Relaxed structures from a DFT study of an O vacancy near the interface of amorphous Al2O3 on amorphous InGaZnO4

They can include metastable forms and reference structures, such as a clean host or a free molecule. Learned potentials proposed many of the starting structures, and made any amorphous part.

A periodic cell (Al104Ga40In40O315Zn40, charge +1, net moment 1 μB), relaxed in HSE06:
539
Lattice="11 11 0 -11 11 0 0 0 25.6374" pbc="T T T"
O -3.443 9.47 0.209
O 0.267 9.919 0.202
O 0.245 20.905 0.224
Ga -2.657 3.755 0.265
O 7.599 9.481 0.257
Ga -2.722 14.757 0.297
In 2.571 3.976 0.461
In 2.575 14.959 0.471
O -5.327 7.203 0.607
O 5.673 7.264 0.586
Zn -4.141 11.22 0.626
Zn -7.504 11.565 0.643
Zn 6.901 11.232 0.696
Zn 3.528 11.571 0.676
In -7.439 7.538 1.042
In 3.588 7.573 1.018
O 1.439 7.712 1.011
In -1.608 9.08 1.032
Ga -5.329 16.335 1.042
Ga -5.327 5.337 1.085
O -2.04 5.341 1.052
In -0.052 6.15 1.116
O -5.193 14.237 1.149
O -2.034 16.328 1.067
O 1.389 18.717 1.118
In -1.575 20.079 1.087
O 3.827 5.449 1.208
O 5.808 14.267 1.232
In -0.045 17.129 1.171
O 3.817 16.414 1.251
O -1.905 2.698 1.604
Zn 0.004 2.891 1.602
O -7.67 9.824 1.557
O 3.34 9.829 1.577
O -7.965 13.235 1.612
O 3.044 13.236 1.636
O -1.937 13.684 1.6
Zn -0.027 13.891 1.612
O 0.38 0.955 1.71
O 0.377 11.958 1.714
Zn -9.544 9.661 1.816
Zn 1.46 9.659 1.799
O 0.92 4.492 2.156
O 0.908 15.471 2.191
O -5.2 11.295 2.307
O 5.804 11.302 2.348
O -1.325 7.53 2.494
O -2.192 10.55 2.477
O 8.799 10.578 2.493
Ga -5.191 13.116 2.545
O -1.349 18.527 2.536
Ga 5.816 13.121 2.602
O -4.635 16.594 2.819
O -4.633 5.597 2.862
Zn -2.561 5.8 2.914
Zn -2.57 16.797 2.922
O 4.303 7.721 3.044
O -6.712 7.714 3.051
Ga -0.632 11.284 3.078
Ga 10.37 11.303 3.084
In -6.734 9.89 3.438
Ga -8.158 13.036 3.414
Ga 2.842 13.034 3.437
Zn -2.137 2.869 3.509
O 0.42 9.718 3.468
In 4.267 9.89 3.469
Zn -2.148 13.857 3.513
O 0.402 20.726 3.483
O 1.086 6.734 3.651
O 1.064 17.715 3.703
O -3.841 13.053 3.797
O 7.181 13.058 3.828
Ga 1.361 4.888 3.94
Ga -0.246 7.971 3.934
O -6.4 13.671 3.86
O 4.596 13.669 3.901
Zn -5.992 15.68 3.963
Zn 4.998 15.684 3.996
Ga 1.351 15.874 3.973
Ga -0.25 18.976 3.959
In -3.622 10.914 4.118
In 7.381 10.917 4.149
O -8.107 11.355 4.091
O 2.89 11.353 4.112
Zn 2.898 7.124 4.24
Zn 2.884 18.123 4.25
O 1.641 3.023 4.346
O -1.702 4.566 4.251
In -4.993 7.347 4.281
In 6.007 7.345 4.286
O -1.711 15.555 4.251
O -4.984 9.402 4.394
O 6.021 9.399 4.417
O 1.639 14.011 4.373
O -0.874 1.467 4.482
O 3.222 5.189 4.537
O -0.888 12.452 4.471
O 3.21 16.187 4.568
O -3.114 6.915 5
Zn -9.386 10.19 5.022
Zn 1.606 10.178 5.031
O -3.119 17.912 5.008
O -8.03 8.837 5.114
O 2.973 8.832 5.117
O -2.258 10.071 5.489
O 8.751 10.081 5.509
Ga -5.302 13.407 5.49
Ga 5.69 13.413 5.529
O -4.83 15.211 5.506
O 6.169 15.211 5.53
Zn 0.131 2.985 5.668
O -0.378 8.114 5.723
Zn 0.131 13.962 5.683
O -0.377 19.122 5.749
O 0.868 4.937 5.859
In -2.76 5.02 5.946
O -4.423 11.887 5.932
O 6.558 11.882 5.947
O 0.855 15.919 5.892
In -2.762 16.016 5.946
O 5.046 6.849 6.118
O -5.946 6.851 6.117
In 2.794 4.049 6.355
In 2.784 15.052 6.389
In -1.236 11.54 6.47
In 9.782 11.553 6.48
In -2.355 8.233 6.555
O -6.866 13.327 6.572
O 4.129 13.335 6.603
In -2.352 19.238 6.571
Zn 0.28 6.556 6.715
O 0.815 10.739 6.725
O -10.168 10.75 6.722
Zn 0.276 17.552 6.726
In -7.137 8.31 6.923
In 3.861 8.309 6.931
O -1.263 2.611 7.029
O -1.268 13.595 7.028
Zn -8.272 11.957 7.119
Zn 2.733 11.952 7.132
O 1.491 2.56 7.18
O 1.489 13.543 7.196
O -6.852 10.407 7.289
O 4.141 10.406 7.299
Zn -5.367 5.416 7.388
O -1.607 6.32 7.36
Zn -5.37 16.408 7.378
O -1.616 17.314 7.363
O 1.726 7.714 7.616
O 1.732 18.71 7.611
In -4.632 10.824 7.66
In 6.371 10.828 7.679
O -3.567 4.448 7.779
O -3.937 8.823 7.809
O 7.061 8.826 7.818
O -3.576 15.432 7.771
Ga 0.822 9.327 7.937
Ga 0.825 20.323 7.92
O 3.99 4.5 7.989
O 3.994 15.511 8.01
O -2.559 11.42 8.136
O 8.445 11.433 8.138
In -2.915 13.551 8.489
In 8.09 13.565 8.492
Ga -6.583 13.727 8.547
Ga 4.418 13.731 8.566
O -0.862 20.067 8.649
O -0.858 9.071 8.681
O -4.917 12.889 8.65
O 6.088 12.899 8.658
In 0.255 3.027 8.82
In 0.246 14.016 8.827
Zn -2.439 5.523 9.006
O -6.806 8.339 9.018
O 4.197 8.338 9.025
Zn -2.45 16.507 9.001
O -7.671 12.183 9.119
O 3.334 12.183 9.133
Ga -7.115 10.237 9.178
Ga 3.886 10.237 9.19
O -5.079 6.126 9.282
O 5.919 6.117 9.272
O -9.023 9.785 9.356
O 1.98 9.786 9.363
O -0.024 1.104 9.567
O -1.566 3.789 9.622
Zn 2.268 7.612 9.582
In 6.294 8.143 9.648
In -4.71 8.152 9.646
O -0.034 12.101 9.588
O -1.574 14.779 9.621
Zn 2.267 18.613 9.577
O -5.305 10.387 9.78
O 5.696 10.393 9.788
O 1.687 3.907 10.009
In -1.627 10.897 9.963
In 9.378 10.913 9.961
O 1.693 14.899 10.001
Ga -1.008 18.9 10.14
O -2.659 7.054 10.235
Ga -1.003 7.907 10.178
Zn -9.329 11.515 10.179
Zn 1.669 11.516 10.18
O -2.662 18.045 10.223
Ga 4.713 5.295 10.372
O 0.508 6.942 10.416
O -6.472 14.44 10.363
O 4.532 14.444 10.377
Ga 4.708 16.303 10.375
O 0.498 17.929 10.391
Zn -4.863 12.236 10.555
Zn 6.143 12.245 10.563
O -2.907 12.463 10.588
O 8.098 12.478 10.591
O 3.231 6.434 10.77
O 3.224 17.441 10.772
Ga 2.88 3.024 11.179
Ga 2.88 14.018 11.184
O -1.242 9.375 11.34
O -1.239 20.37 11.303
In 1.241 5.352 11.606
In 1.235 16.34 11.586
In -1.81 2.836 11.707
In -1.807 13.808 11.708
O -8.812 12.431 11.75
O 2.193 12.424 11.751
O 5.898 8.484 11.94
O -7.622 9.367 11.894
O 3.383 9.354 11.883
O -5.55 5.937 12.036
O 5.46 5.928 12.029
Zn -3.452 6.26 11.975
Ga -6.775 7.525 12.004
Ga 4.235 7.518 11.995
O -5.109 8.49 11.957
Zn -3.441 17.236 11.964
O -0.059 3.726 12.179
O -0.041 14.678 12.169
O -5.728 12.22 12.251
O 5.273 12.216 12.257
O -2.865 4.506 12.411
Zn -6.005 10.335 12.432
Zn 4.997 10.33 12.418
O -2.849 15.487 12.409
O 2.861 4.264 12.506
O 2.856 15.264 12.505
O -0.833 1.153 12.834
O -0.844 12.13 12.855
Ga 0.991 1.297 13.131
Ga -1.203 8.917 13.137
Ga 0.982 12.287 13.12
Ga -1.195 19.898 13.089
O -2.705 7.742 13.224
O -2.694 18.725 13.193
Zn 4.363 4.902 13.446
Ga -8.716 9.114 13.376
Ga 2.288 9.093 13.364
Zn 4.362 15.896 13.441
O 0.557 19.248 13.437
O 3.287 7.333 13.534
O 0.55 8.251 13.465
O 3.268 18.34 13.537
O 0.628 5.582 13.693
Ga 6.7 8.412 13.748
Ga -5.058 13.039 13.717
Ga 5.944 13.038 13.721
O 0.614 16.562 13.656
Ga -4.317 8.423 13.773
O -3.206 13.173 13.83
O 7.797 13.183 13.825
Al 0.006 3.984 13.926
O 1.538 10.745 13.949
Al 0.023 14.954 13.916
O -9.469 10.758 13.973
O -5.11 14.845 14.027
O 5.884 14.84 14.028
Al -3.231 4.05 14.075
O -4.756 10.172 14.087
O 6.263 10.162 14.061
Al -3.215 15.034 14.073
O 1.026 2.628 14.375
O 1.05 13.605 14.374
O -1.497 9.908 14.633
O 9.498 9.909 14.567
Al 0.654 6.955 14.699
Al 0.679 17.937 14.654
In -1.697 12.032 14.823
In 9.316 12.039 14.797
O -1.514 3.856 14.855
O -1.494 14.823 14.852
O -3.497 16.546 15.046
O -3.529 5.561 15.053
O 3.116 9.21 15.132
O -5.266 7.591 15.223
O 5.77 7.579 15.21
O -7.92 9.2 15.15
Al -7.351 7.48 15.349
Al 3.669 7.489 15.346
O 4.152 5.681 15.378
O -5.687 12.438 15.391
O 5.334 12.423 15.402
O 4.138 16.668 15.365
O -0.774 18.195 15.595
O -0.795 7.207 15.655
Al -9.064 10.421 15.721
Al 1.948 10.412 15.679
Al -4.821 10.916 15.687
Al 6.21 10.902 15.658
Al -5.165 5.642 15.835
O 1.997 6.754 15.778
Al -5.139 16.637 15.822
O 1.987 17.718 15.767
O 3.076 3.397 15.896
O 3.092 14.362 15.906
Al -1.155 19.934 16.01
Al 1.396 2.53 16.143
Al -2.37 6.465 16.086
Al -1.171 8.946 16.104
Al 1.421 13.493 16.144
Al -2.326 17.444 16.066
Al 2.503 5.051 16.156
O -3.179 11.272 16.242
O 7.847 11.267 16.218
Al 2.507 16.019 16.152
O -8.775 11.998 16.348
O -0.479 1.862 16.438
O 0.708 4.258 16.427
O -2.823 8.22 16.384
O 0.485 9.624 16.405
O 2.259 11.959 16.358
O -0.444 12.837 16.444
O 0.729 15.222 16.422
O -2.778 19.205 16.353
O 0.438 20.648 16.417
Al -6.403 13.731 16.452
Al 4.603 13.699 16.479
Al -1.167 3.557 16.687
Al -1.126 14.537 16.688
O -5.491 9.74 16.799
O 5.576 9.724 16.783
O -5.228 15.058 16.785
O 5.742 15.056 16.799
Al -4.515 8.198 16.928
Al 6.543 8.179 16.907
O -2.1 5.1 17.211
O -2.896 13.755 17.232
O 8.066 13.765 17.223
O -2.049 16.091 17.205
O -7.036 7.654 17.309
O 3.994 7.67 17.307
O -4.371 6.368 17.363
O -4.321 17.356 17.352
Al -3.724 4.267 17.634
Al -3.687 15.26 17.621
O -8.308 10.145 17.712
Al 4.25 9.316 17.849
O 2.75 10.114 17.754
Al -3.093 12.113 17.792
Al 7.915 12.118 17.76
O 2.595 5.235 17.922
Al -6.83 9.305 17.852
O 2.619 16.194 17.914
O -6.716 12.905 17.959
O 4.307 12.852 17.995
O 1.519 2.531 18.146
Al 0.998 9.535 18.112
Al 0.955 20.557 18.138
Al -8.384 12.034 18.191
Al 2.655 11.98 18.211
O 1.559 13.485 18.154
Al 2.779 6.899 18.369
Al 2.756 17.862 18.368
O -0.745 3.46 18.537
Al 1.11 4.322 18.488
O -0.828 9.056 18.542
O -0.696 14.441 18.544
Al 1.153 15.278 18.514
O 1.367 7.905 18.626
O 1.38 18.913 18.58
O -0.799 20.044 18.627
Al -0.131 1.777 18.724
O -4.307 8.478 18.715
O 6.802 8.453 18.689
O -4.516 11.513 18.66
O 6.522 11.49 18.662
Al -0.096 12.749 18.719
O -1.66 11.764 18.764
O 9.296 11.781 18.794
O 0.06 5.721 18.856
O 0.883 11.14 18.899
O -10.181 11.18 18.888
O 0.133 16.7 18.89
Al -3.839 6.766 19.127
Al -3.744 17.732 19.114
Al -1.582 5.006 19.219
Al -0.371 7.389 19.229
Al -1.517 15.99 19.221
O -3.569 4.704 19.338
O -2.109 6.797 19.29
O -3.527 15.692 19.327
O -2.027 17.772 19.311
Al -0.293 18.382 19.279
Al 5.136 12.408 19.532
Al -5.9 12.464 19.496
O -6.487 9.329 19.641
O 4.679 9.355 19.613
Al 9.34 10.213 19.621
Al -1.533 10.251 19.66
Al 6.529 9.947 19.786
Al -4.645 9.952 19.804
O -7.654 11.82 19.899
O 3.55 6.791 19.966
O 3.434 11.715 19.976
O 3.463 17.731 19.988
O 1.831 4.312 20.318
O 1.857 15.228 20.323
O -5.066 6.376 20.353
O 6.029 6.368 20.353
O 5.958 13.799 20.44
O 0.392 1.899 20.517
O -3.02 10.124 20.507
O 0.438 12.851 20.513
O -5.044 13.791 20.46
Al 5.007 7.78 20.636
Al -6.168 7.754 20.752
O -9.085 9.726 20.843
Al 0.949 11.138 20.766
Al -10.206 11.154 20.762
Al -4.84 15.596 20.778
Al 6.127 15.623 20.774
O 1.996 9.635 20.882
O -5.411 11.336 20.9
O -1.274 4.688 20.956
Al 2.951 5.515 21.021
O -0.075 7.423 20.983
Al 3.714 10.219 21.033
Al -7.358 10.374 20.956
O 5.837 11.328 20.954
O -1.243 15.68 20.963
O 0.067 18.429 21.015
O -0.584 10.313 21.107
O 10.173 10.405 21.135
Al 2.934 16.438 21.053
O 6.606 8.826 21.266
Al 1.289 3.048 21.425
O -4.826 8.767 21.466
Al 1.288 14.006 21.456
O 4.347 4.579 21.642
O 4.364 15.522 21.645
Al 1.374 8.158 21.722
Al 6.686 12.736 21.727
Al 0.017 5.74 21.787
Al -4.419 12.647 21.804
Al 0.058 16.738 21.812
Al 1.596 19.14 21.778
O 3.99 8.533 21.89
O -7.427 8.342 21.976
O 1.829 6.416 22.073
Al -3.446 9.612 22.14
O -2.765 13.339 22.241
O 8.269 13.403 22.229
O 1.828 17.276 22.15
O -3.875 4.832 22.318
O -3.836 15.841 22.311
Al -2.169 4.223 22.421
Al -2.156 15.177 22.395
O -8.366 13.424 22.465
O 2.655 13.423 22.494
O 0.496 4.054 22.621
O -10.098 11.373 22.557
O 0.986 11.371 22.569
O 0.456 14.976 22.638
Al 7.312 9.467 22.71
O -7.198 10.929 22.735
O 3.874 10.959 22.776
Al -0.47 10.238 22.905
Al -6.899 14.325 22.873
Al 4.131 14.287 22.886
Al -0.511 21.206 22.921
O -1.992 9.076 23.016
O -4.014 11.11 23.017
O -1.238 5.938 23.084
O 8.988 9.062 23.12
O 7.205 11.238 23.114
O 5.546 13.176 23.093
O -5.437 13.352 23.11
O -1.193 16.902 23.115
O 0.665 8.81 23.265
Al -8.614 11.826 23.271
Al 2.442 11.834 23.307
O 0.656 19.792 23.276
O -6.004 6.508 23.526
O 5.075 6.606 23.523
Al 4.27 8.116 23.54
Al -6.884 7.975 23.601
Al 5.411 11.255 23.618
Al -4.483 5.772 23.703
Al -5.691 10.875 23.687
Al -4.444 16.783 23.689
Al -1.743 7.454 23.77
Al 8.565 12.599 23.817
Al -1.67 18.423 23.789
O 5.768 9.271 23.927
Al -2.348 12.719 23.862
O -1.699 3.563 24.178
O -3.448 7.151 24.184
O -5.656 9.167 24.222
O -1.047 11.537 24.179
O 9.931 11.517 24.21
O -1.713 14.534 24.189
O -3.396 18.163 24.175
Al 0.082 3.933 24.3
Al 0.073 14.945 24.32
O -6.966 14.489 24.637
O 4.085 14.463 24.645
O 2.947 8.277 24.675
O 2.802 19.083 24.737
O -8.905 11.532 24.939
Al 1.075 8.437 24.977
O 2.13 11.562 24.971
Al -5.332 13.642 25.005
Al 1.019 19.389 25.015
O -4.371 4.6 25.086
Al 5.718 13.725 25.115
O -4.341 15.665 25.096
O 0.986 5.137 25.191
O -0.75 7.673 25.229
Al -4.467 8.237 25.16
Al 6.621 8.239 25.19
O -5.847 11.819 25.201
O -3.541 12.983 25.166
O 7.475 13.017 25.19
O 0.992 16.128 25.223
O 0.553 2.572 25.306
O 5.203 11.859 25.276
O 0.543 13.577 25.323
O -0.738 18.634 25.274
Al 0.39 0.746 25.477
Al 0.416 11.757 25.489
